Relaxed structures from a DFT study of these cases:
- tricarbonyl(trimethylenemethane)ruthenium adsorbed on a full inhibitor layer of bis(dimethylamino)dimethylsilane (bound by SiMe2(NMe2)2 → SiC6H17N2* + ½ H2; 2.0 per nm²) on bare Mo(110)
- the reaction Ru(tmm)(CO)3 → C7H5O3Ru* + H* (by C-H scission; Ru(tmm)(CO)3 = tricarbonyl(trimethylenemethane)ruthenium) at a full inhibitor layer of bis(dimethylamino)dimethylsilane (bound by SiMe2(NMe2)2 → SiC6H17N2* + ½ H2; 2.0 per nm²) on bare Mo(110)
- the reaction Ru(tmm)(CO)3 → Ru(tmm)(CO)2* + CO* (Ru(tmm)(CO)3 = tricarbonyl(trimethylenemethane)ruthenium) at a full inhibitor layer of bis(dimethylamino)dimethylsilane (bound by SiMe2(NMe2)2 → SiC6H17N2* + ½ H2; 2.0 per nm²) on bare Mo(110)
- the reaction Ru(tmm)(CO)3 → Ru(tmm)(CO)3* (between the inhibitors; Ru(tmm)(CO)3 = tricarbonyl(trimethylenemethane)ruthenium) at a full inhibitor layer of bis(dimethylamino)dimethylsilane (bound by SiMe2(NMe2)2 → SiC6H17N2* + ½ H2; 2.0 per nm²) on bare Mo(110)
- the reaction [C6H17N2Si]* + Ru(tmm)(CO)3 → [C6H17N2Si]Ru(tmm)(CO)2* + CO (Ru(tmm)(CO)3 = tricarbonyl(trimethylenemethane)ruthenium) at a full inhibitor layer of bis(dimethylamino)dimethylsilane (bound by SiMe2(NMe2)2 → SiC6H17N2* + ½ H2; 2.0 per nm²) on bare Mo(110)
- tricarbonyl(trimethylenemethane)ruthenium adsorbed on a full inhibitor layer of bis(dimethylamino)dimethylsilane (bound by SiMe2(NMe2)2 → SiC6H17N2* + ½ H2; 2.0 per nm²), less one molecule per cell, on bare Mo(110)
- the reaction Ru(tmm)(CO)3 → Ru(tmm)(CO)2* + CO* (Ru(tmm)(CO)3 = tricarbonyl(trimethylenemethane)ruthenium) at a full inhibitor layer of bis(dimethylamino)dimethylsilane (bound by SiMe2(NMe2)2 → SiC6H17N2* + ½ H2; 2.0 per nm²), less one molecule per cell, on bare Mo(110)

They can include metastable forms and reference structures, such as a clean host or a free molecule. Learned potentials proposed many of the starting structures, and made any amorphous part.

A slab (C12H34Mo88N4Si2), relaxed in r2SCAN+rVV10 with the first 44 atoms held:
140
Lattice="12.9631 0 0 -6.1003 11.8623 0 0 0 25" pbc="T T F"
Mo 6.482 0 6
Mo 9.15 0.539 6
Mo 11.819 1.078 6
Mo 1.525 1.618 6
Mo 4.194 2.157 6
Mo 6.863 2.696 6
Mo 9.532 3.235 6
Mo -0.762 3.774 6
Mo 1.906 4.314 6
Mo 4.575 4.853 6
Mo 7.244 5.392 6
Mo -3.05 5.931 6
Mo -0.381 6.47 6
Mo 2.288 7.01 6
Mo 4.957 7.549 6
Mo 7.625 8.088 6
Mo -2.669 8.627 6
Mo 0 9.166 6
Mo 2.669 9.706 6
Mo 5.338 10.245 6
Mo -4.957 10.784 6
Mo -2.288 11.323 6
Mo 0 0 8.223
Mo 2.669 0.539 8.223
Mo 5.338 1.078 8.223
Mo 8.007 1.618 8.223
Mo 10.676 2.157 8.223
Mo 0.381 2.696 8.223
Mo 3.05 3.235 8.223
Mo 5.719 3.774 8.223
Mo 8.388 4.314 8.223
Mo -1.906 4.853 8.223
Mo 0.763 5.392 8.223
Mo 3.431 5.931 8.223
Mo 6.1 6.47 8.223
Mo 8.769 7.01 8.223
Mo -1.525 7.549 8.223
Mo 1.144 8.088 8.223
Mo 3.813 8.627 8.223
Mo 6.482 9.166 8.223
Mo -3.813 9.706 8.223
Mo -1.144 10.245 8.223
Mo 1.525 10.784 8.223
Mo 4.194 11.323 8.223
Mo 6.459 0.011 10.417
Mo -0.758 3.778 10.448
Mo -0.374 6.47 10.434
Mo 4.973 7.528 10.434
Mo -4.967 10.796 10.439
Mo 9.146 0.525 10.481
Mo 11.797 1.065 10.482
Mo 1.532 1.615 10.461
Mo 4.19 2.157 10.454
Mo 6.867 2.696 10.455
Mo 9.531 3.234 10.46
Mo 1.909 4.316 10.458
Mo 4.575 4.846 10.463
Mo 7.262 5.397 10.468
Mo -3.036 5.948 10.468
Mo 2.291 7.013 10.46
Mo 7.639 8.113 10.474
Mo -2.68 8.611 10.464
Mo -0.014 9.161 10.465
Mo 2.687 9.72 10.457
Mo 5.327 10.238 10.492
Mo -2.307 11.299 10.472
Mo -1.861 4.847 12.538
Mo 1.109 8.016 12.544
Mo 0.011 0.01 12.589
Mo 2.677 0.541 12.574
Mo 5.341 1.073 12.581
Mo 7.977 1.621 12.572
Mo 10.661 2.18 12.581
Mo 0.411 2.71 12.57
Mo 3.058 3.237 12.625
Mo 5.695 3.775 12.592
Mo 8.362 4.303 12.588
Mo 0.789 5.364 12.607
Mo 3.415 5.934 12.599
Mo 6.05 6.479 12.573
Mo 3.792 8.672 12.624
Mo 6.487 9.185 12.552
Mo -1.122 10.241 12.557
Mo 1.55 10.787 12.6
Mo 8.78 7.001 12.674
Mo -1.514 7.519 12.73
Mo -3.809 9.703 12.764
Mo 4.174 11.323 12.865
C 2.913 10.039 14.388
H 1.787 10.157 14.542
H 3.059 8.916 14.562
H -0.006 0.681 14.766
H 11.17 2.26 14.845
H 6.492 6.543 15.031
N 8.599 6.788 15.011
C -3.647 9.651 15.002
N 10.929 0.174 15.149
H 7.929 4.792 15.064
H 9.694 4.964 15.11
N -1.483 7.587 15.123
H 7.053 8.229 15.183
H -0.859 9.635 15.213
H 6.554 10.822 15.209
H 9.519 1.748 15.338
H -1.471 5.46 15.327
H 0.439 8.435 15.284
H -2.89 10.393 15.283
H 0.098 6.234 15.437
C 6.258 11.85 15.406
H 7.227 0.135 15.486
C 10.581 1.561 15.482
C 8.762 5.394 15.47
C 7.256 7.201 15.478
H -4.571 9.98 15.487
Si -3.17 8.008 15.619
C -0.58 8.658 15.615
C -0.955 6.335 15.717
Si 3.719 10.801 15.86
H 5.196 8.873 16.048
H 12.635 0.256 16.437
C 7.468 0.327 16.534
H 10.859 1.81 16.517
H 8.714 5.315 16.565
H 7.162 7.102 16.569
H 7.545 1.42 16.654
H -0.579 8.705 16.714
H -1.029 6.352 16.812
C 4.735 9.54 16.781
N 2.589 11.517 16.936
H 0.521 11.853 17.147
H 4.073 8.931 17.402
H 5.525 9.947 17.414
C -3.228 7.867 17.499
H -3.059 6.864 17.895
H -4.205 8.205 17.855
H -2.489 8.532 17.951
C 2.946 11.816 18.309
H 9.21 1.031 18.463
H 3.856 11.29 18.603
H 2.144 11.508 18.991

A slab (C12H34Mo88N4Si2), relaxed in r2SCAN+rVV10 with the first 44 atoms held:
140
Lattice="12.9631 0 0 -6.1003 11.8623 0 0 0 25" pbc="T T F"
Mo 6.482 0 6
Mo 9.15 0.539 6
Mo 11.819 1.078 6
Mo 1.525 1.618 6
Mo 4.194 2.157 6
Mo 6.863 2.696 6
Mo 9.532 3.235 6
Mo -0.762 3.774 6
Mo 1.906 4.314 6
Mo 4.575 4.853 6
Mo 7.244 5.392 6
Mo -3.05 5.931 6
Mo -0.381 6.47 6
Mo 2.288 7.01 6
Mo 4.957 7.549 6
Mo 7.625 8.088 6
Mo -2.669 8.627 6
Mo 0 9.166 6
Mo 2.669 9.706 6
Mo 5.338 10.245 6
Mo -4.957 10.784 6
Mo -2.288 11.323 6
Mo 0 0 8.223
Mo 2.669 0.539 8.223
Mo 5.338 1.078 8.223
Mo 8.007 1.618 8.223
Mo 10.676 2.157 8.223
Mo 0.381 2.696 8.223
Mo 3.05 3.235 8.223
Mo 5.719 3.774 8.223
Mo 8.388 4.314 8.223
Mo -1.906 4.853 8.223
Mo 0.763 5.392 8.223
Mo 3.431 5.931 8.223
Mo 6.1 6.47 8.223
Mo 8.769 7.01 8.223
Mo -1.525 7.549 8.223
Mo 1.144 8.088 8.223
Mo 3.813 8.627 8.223
Mo 6.482 9.166 8.223
Mo -3.813 9.706 8.223
Mo -1.144 10.245 8.223
Mo 1.525 10.784 8.223
Mo 4.194 11.323 8.223
Mo 6.466 0.006 10.435
Mo -0.378 6.467 10.436
Mo 4.962 7.534 10.45
Mo -4.967 10.797 10.439
Mo 9.143 0.534 10.467
Mo 11.815 1.083 10.458
Mo 1.532 1.614 10.465
Mo 4.192 2.153 10.455
Mo 6.864 2.697 10.46
Mo 9.528 3.233 10.46
Mo -0.759 3.78 10.451
Mo 1.908 4.312 10.462
Mo 4.58 4.845 10.464
Mo 7.259 5.404 10.469
Mo -3.034 5.948 10.463
Mo 2.292 7.009 10.464
Mo 7.641 8.114 10.48
Mo -2.682 8.61 10.467
Mo -0.019 9.158 10.463
Mo 2.675 9.708 10.459
Mo 5.334 10.24 10.475
Mo -2.306 11.298 10.471
Mo -1.871 4.827 12.546
Mo 6.489 9.203 12.55
Mo 12.951 0.012 12.62
Mo 2.671 0.54 12.576
Mo 5.331 1.076 12.578
Mo 7.994 1.628 12.614
Mo 10.686 2.158 12.583
Mo 0.392 2.695 12.58
Mo 3.057 3.237 12.622
Mo 5.689 3.776 12.583
Mo 8.379 4.313 12.577
Mo 0.791 5.369 12.603
Mo 3.415 5.943 12.604
Mo 6.051 6.479 12.581
Mo 1.113 8.019 12.556
Mo 3.774 8.662 12.64
Mo -1.114 10.24 12.565
Mo 1.537 10.738 12.601
Mo 4.189 11.353 12.644
Mo 8.772 7.003 12.673
Mo -1.516 7.519 12.729
Mo -3.803 9.711 12.769
C 3.193 10.366 14.4
H 3.426 9.277 14.65
H 2.058 10.392 14.571
H 8.28 2.19 14.769
H 6.438 6.549 14.988
N 8.544 6.796 15.001
C -3.664 9.639 15.004
H 6.972 11.511 15.017
H 7.506 0.587 15.081
H 7.873 4.802 15.051
N -1.514 7.568 15.111
H 6.98 8.243 15.138
H 9.636 4.974 15.161
H -0.906 9.62 15.223
H 11.926 0.987 15.276
H -1.498 5.438 15.302
H 0.405 8.434 15.279
H -2.935 10.394 15.319
H 0.069 6.217 15.421
C 7.193 7.218 15.439
H -4.617 9.952 15.438
C 8.084 1.392 15.544
C 8.691 5.407 15.481
Si -3.202 7.993 15.618
C -0.618 8.641 15.614
C -0.984 6.313 15.699
C 12.442 0.168 15.779
N 9.307 0.927 16.128
Si 3.729 11.141 16.057
H 10.364 2.757 16.183
H 7.427 1.885 16.276
N 5.409 11.134 16.418
H 0.18 0.602 16.505
H 7.077 7.123 16.528
H 8.604 5.341 16.573
H -0.62 8.675 16.713
H -1.061 6.321 16.794
C 9.998 1.968 16.861
H 6.853 9.672 16.906
H 1.778 10.241 17.226
H 3.059 9.035 17.265
H 10.852 1.56 17.398
C 2.856 10.105 17.357
C 6.038 10.24 17.368
C -3.248 7.808 17.493
H 9.327 2.442 17.591
H 5.321 9.525 17.768
H -3.083 6.792 17.858
H 8.743 8.14 17.867
H -2.501 8.453 17.961
H 6.471 10.798 18.211
H 3.104 10.42 18.373

A slab (C19H40Mo88N4O3RuSi2), relaxed in r2SCAN+rVV10 with the first 44 atoms held:
157
Lattice="12.9631 0 0 -6.1003 11.8623 0 0 0 25" pbc="T T F"
Mo 6.482 0 6
Mo 9.15 0.539 6
Mo 11.819 1.078 6
Mo 1.525 1.618 6
Mo 4.194 2.157 6
Mo 6.863 2.696 6
Mo 9.532 3.235 6
Mo -0.762 3.774 6
Mo 1.906 4.314 6
Mo 4.575 4.853 6
Mo 7.244 5.392 6
Mo -3.05 5.931 6
Mo -0.381 6.47 6
Mo 2.288 7.01 6
Mo 4.957 7.549 6
Mo 7.625 8.088 6
Mo -2.669 8.627 6
Mo 0 9.166 6
Mo 2.669 9.706 6
Mo 5.338 10.245 6
Mo -4.957 10.784 6
Mo -2.288 11.323 6
Mo 0 0 8.223
Mo 2.669 0.539 8.223
Mo 5.338 1.078 8.223
Mo 8.007 1.618 8.223
Mo 10.676 2.157 8.223
Mo 0.381 2.696 8.223
Mo 3.05 3.235 8.223
Mo 5.719 3.774 8.223
Mo 8.388 4.314 8.223
Mo -1.906 4.853 8.223
Mo 0.763 5.392 8.223
Mo 3.431 5.931 8.223
Mo 6.1 6.47 8.223
Mo 8.769 7.01 8.223
Mo -1.525 7.549 8.223
Mo 1.144 8.088 8.223
Mo 3.813 8.627 8.223
Mo 6.482 9.166 8.223
Mo -3.813 9.706 8.223
Mo -1.144 10.245 8.223
Mo 1.525 10.784 8.223
Mo 4.194 11.323 8.223
Mo 6.494 0.006 10.442
Mo 11.817 1.085 10.441
Mo 1.573 1.609 10.414
Mo 4.217 2.157 10.445
Mo -0.769 3.783 10.441
Mo 4.579 4.826 10.442
Mo -3.043 5.966 10.447
Mo 5.324 10.25 10.442
Mo -4.965 10.792 10.414
Mo 9.154 0.56 10.484
Mo 6.885 2.692 10.458
Mo 9.531 3.229 10.502
Mo 1.913 4.305 10.493
Mo 7.258 5.403 10.455
Mo -0.378 6.48 10.452
Mo 2.281 6.991 10.498
Mo 4.948 7.529 10.452
Mo 7.635 8.121 10.455
Mo -2.678 8.612 10.464
Mo -0.019 9.15 10.467
Mo 2.662 9.692 10.469
Mo -2.285 11.296 10.466
Mo 2.639 0.513 12.536
Mo 0.396 2.613 12.546
Mo 6.072 6.549 12.544
Mo 6.475 9.216 12.526
Mo 12.936 0.026 12.571
Mo 5.343 1.104 12.57
Mo 5.743 3.857 12.605
Mo 8.322 4.332 12.572
Mo -1.862 4.884 12.596
Mo 3.859 8.714 12.641
Mo -1.127 10.223 12.563
Mo 1.554 10.746 12.565
Mo 4.183 11.388 12.596
Mo 7.994 1.616 12.74
Mo 10.641 2.19 12.734
Mo 3.117 3.215 12.747
Mo 0.712 5.344 12.707
Mo 8.759 7.035 12.65
Mo 1.093 8.012 12.663
Mo -3.859 9.759 12.713
Mo 3.368 5.976 12.76
Mo -1.58 7.538 12.751
C -0.525 3.654 14.085
C 2.556 7.18 14.105
C 3.671 1.545 14.345
O -1.81 3.674 14.431
C 3.191 10.491 14.41
H 4.728 1.182 14.537
H 2.073 10.315 14.549
H 5.519 3.536 14.647
C 4.445 3.898 14.551
H 3.009 0.797 14.82
Ru 1.258 3.9 14.849
H 3.6 9.54 14.822
H -1.445 10.078 14.811
H 5.825 10.92 14.796
H 8.035 4.862 14.909
H 6.382 6.441 14.904
O 1.822 7.819 14.883
C 3.51 2.868 15.026
N 8.449 6.905 14.972
C -4.057 9.778 14.953
H 0.045 0.471 15.052
H 4.343 4.842 15.09
N -1.723 7.974 15.11
H 6.737 8.181 15.092
H 9.751 5.237 15.207
H 0.029 9.142 15.249
H -5.08 9.948 15.294
H -3.476 10.617 15.35
N 8.151 1.145 15.368
C 8.734 5.54 15.432
C 7.054 7.181 15.381
C -1.038 9.251 15.424
H 0.484 11.57 15.466
C 6.076 11.74 15.485
H 9.257 2.932 15.575
H -0.007 6.84 15.571
Si -3.439 8.205 15.606
N 11.03 0.735 15.728
H -1.521 5.961 15.748
Si 3.369 11.822 15.703
H 6.108 1.381 15.774
H 7.501 3.085 15.775
C 6.888 0.638 15.945
C -1.04 6.922 15.902
C 8.37 2.46 15.99
C 2.743 3.056 16.21
H 6.464 11.29 16.415
H -0.656 2.189 16.51
C 0.54 4.468 16.472
H 8.538 5.423 16.508
H 6.924 7.057 16.465
H -1.196 9.55 16.472
H 2.304 2.173 16.668
C 11.398 1.659 16.803
H 3.101 3.793 16.921
H 6.971 0.49 17.029
H 10.633 2.403 16.993
H -1.047 7.16 16.971
H 8.461 2.384 17.085
C 3.091 11.088 17.409
O 0.105 4.733 17.513
C -3.495 8.035 17.478
H 2.23 10.418 17.452
H 11.604 1.118 17.74
H 3.975 10.493 17.665
H -3.257 7.036 17.848
H 8.469 8.299 17.835
H -2.801 8.732 17.955
H 2.977 11.845 18.19
